Relaxed structures: Mg(0001) on HfC(001) (rock salt structure)

The metal film is strained to fit the substrate, and the learned potential PET-MAD placed it. DFT then relaxed the substrate's upper half and the film's two nearest planes, with the rest of the film rigid.

The strained film alone (48 Mg atoms), relaxed in r2SCAN+rVV10:
48
Lattice="-6.5481 6.5481 0 -9.8222 -6.5481 0 0 0 28.2234" pbc="T T F"
Mg -9.841 -6.029 14.931
Mg -9.035 -2.775 14.928
Mg -6.005 -1.721 14.936
Mg -11.202 -0.601 14.933
Mg -3.023 -0.599 14.945
Mg -13.384 1.592 14.937
Mg -5.212 1.618 14.923
Mg -10.373 2.67 14.911
Mg -7.386 3.807 14.934
Mg -12.017 -3.887 14.975
Mg -14.175 -1.655 14.959
Mg -8.2 0.467 14.959
Mg -10.114 -4.245 17.523
Mg -7.107 -3.14 17.535
Mg -12.299 -2.061 17.535
Mg -4.115 -2.065 17.493
Mg -9.3 -0.981 17.547
Mg -14.468 0.12 17.497
Mg -6.3 0.118 17.52
Mg -11.475 1.218 17.512
Mg -3.307 1.206 17.527
Mg -8.475 2.294 17.507
Mg -5.489 3.391 17.53
Mg -7.66 5.582 17.516
Mg -9.853 -6.062 20.106
Mg -12.036 -3.879 20.106
Mg -9.035 -2.788 20.106
Mg -14.218 -1.697 20.106
Mg -6.033 -1.697 20.106
Mg -11.217 -0.605 20.106
Mg -3.032 -0.605 20.106
Mg -8.216 0.486 20.106
Mg -13.4 1.577 20.106
Mg -5.215 1.577 20.106
Mg -10.399 2.669 20.106
Mg -7.397 3.76 20.106
Mg -10.308 -4.243 22.669
Mg -7.307 -3.152 22.669
Mg -12.491 -2.06 22.669
Mg -4.305 -2.06 22.669
Mg -9.489 -0.969 22.669
Mg -14.673 0.122 22.669
Mg -6.488 0.122 22.669
Mg -11.672 1.214 22.669
Mg -3.487 1.214 22.669
Mg -8.671 2.305 22.669
Mg -5.669 3.396 22.669
Mg -7.852 5.579 22.669

The substrate's slab alone (40 C and 40 Hf atoms), relaxed in r2SCAN+rVV10:
80
Lattice="-6.5481 6.5481 0 -9.8222 -6.5481 0 0 0 28.2234" pbc="T T F"
C -8.185 -4.912 5.5
C -11.459 -1.638 5.5
C -8.185 -1.638 5.5
C -4.911 -1.638 5.5
C -11.459 1.637 5.5
C -8.185 1.637 5.5
C -4.911 1.636 5.5
C -1.637 1.637 5.5
C -8.185 4.911 5.5
C -4.911 4.911 5.5
Hf -9.822 -3.274 5.581
Hf -6.548 -3.274 5.581
Hf -13.096 0 5.581
Hf -9.822 0 5.581
Hf -6.548 0 5.581
Hf -3.274 0 5.581
Hf 0 0 5.581
Hf -9.822 3.274 5.581
Hf -6.548 3.274 5.581
Hf -3.274 3.274 5.581
Hf -8.185 -4.911 7.819
C -9.822 -3.274 7.819
C -6.548 -3.274 7.819
Hf -11.459 -1.637 7.819
Hf -8.185 -1.637 7.819
Hf -4.911 -1.637 7.819
C -13.096 0 7.819
C -9.822 0 7.819
C -6.548 0 7.819
C -3.274 0 7.819
C 0 0 7.819
Hf -11.459 1.637 7.819
Hf -8.185 1.637 7.819
Hf -4.911 1.637 7.819
Hf -1.637 1.637 7.819
C -9.822 3.274 7.819
C -6.548 3.274 7.819
C -3.274 3.274 7.819
Hf -8.185 4.911 7.819
Hf -4.911 4.911 7.819
C -8.185 -4.911 10.131
Hf -9.822 -3.274 10.107
Hf -6.548 -3.274 10.107
C -11.459 -1.637 10.131
C -8.185 -1.637 10.131
C -4.911 -1.637 10.131
Hf -13.096 0 10.107
Hf -9.822 0 10.107
Hf -6.548 0 10.107
Hf -3.274 0 10.107
Hf 0 0 10.107
C -11.459 1.637 10.131
C -8.185 1.637 10.131
C -4.911 1.637 10.131
C -1.637 1.637 10.131
Hf -9.822 3.274 10.107
Hf -6.548 3.274 10.107
Hf -3.274 3.274 10.107
C -8.185 4.911 10.131
C -4.911 4.911 10.131
Hf -8.185 -4.911 12.358
C -9.822 -3.274 12.436
C -6.548 -3.274 12.436
Hf -11.459 -1.637 12.358
Hf -8.185 -1.637 12.358
Hf -4.911 -1.637 12.358
C -13.097 0 12.436
C -9.822 0 12.436
C -6.548 0 12.436
C -3.274 0 12.436
C 0 0 12.436
Hf -11.459 1.637 12.358
Hf -8.185 1.637 12.358
Hf -4.911 1.637 12.358
Hf -1.637 1.637 12.358
C -9.822 3.274 12.436
C -6.548 3.274 12.436
C -3.274 3.274 12.436
Hf -8.185 4.911 12.358
Hf -4.911 4.911 12.358

The strained film alone (48 Mg atoms), relaxed in r2SCAN+rVV10:
48
Lattice="-6.5481 6.5481 0 -9.8222 -6.5481 0 0 0 28.2234" pbc="T T F"
Mg -9.931 -3.206 14.69
Mg -6.93 -2.115 14.69
Mg -12.114 -1.023 14.69
Mg -3.929 -1.024 14.69
Mg -9.113 0.068 14.69
Mg -0.928 0.068 14.69
Mg -14.297 1.159 14.69
Mg -6.112 1.159 14.69
Mg -11.296 2.251 14.69
Mg -3.11 2.251 14.69
Mg -8.294 3.342 14.69
Mg -5.293 4.433 14.69
Mg -11.008 -4.667 17.284
Mg -8.007 -3.576 17.284
Mg -13.191 -2.485 17.284
Mg -5.006 -2.485 17.284
Mg -10.19 -1.393 17.284
Mg -15.374 -0.302 17.284
Mg -7.189 -0.302 17.284
Mg -12.372 0.789 17.284
Mg -4.187 0.789 17.284
Mg -9.371 1.881 17.284
Mg -6.37 2.972 17.284
Mg -8.553 5.155 17.284
Mg -9.89 -3.212 19.877
Mg -6.889 -2.121 19.877
Mg -12.073 -1.029 19.877
Mg -3.888 -1.029 19.877
Mg -9.071 0.062 19.877
Mg -0.886 0.062 19.877
Mg -14.255 1.154 19.877
Mg -6.07 1.153 19.877
Mg -11.254 2.245 19.877
Mg -3.069 2.245 19.877
Mg -8.253 3.336 19.877
Mg -5.252 4.428 19.877
Mg -11.163 -4.667 22.44
Mg -8.162 -3.576 22.44
Mg -13.346 -2.484 22.44
Mg -5.161 -2.484 22.44
Mg -10.345 -1.393 22.44
Mg -2.16 -1.393 22.44
Mg -15.529 -0.302 22.44
Mg -7.343 -0.302 22.44
Mg -12.527 0.79 22.44
Mg -4.342 0.79 22.44
Mg -9.526 1.881 22.44
Mg -6.525 2.972 22.44
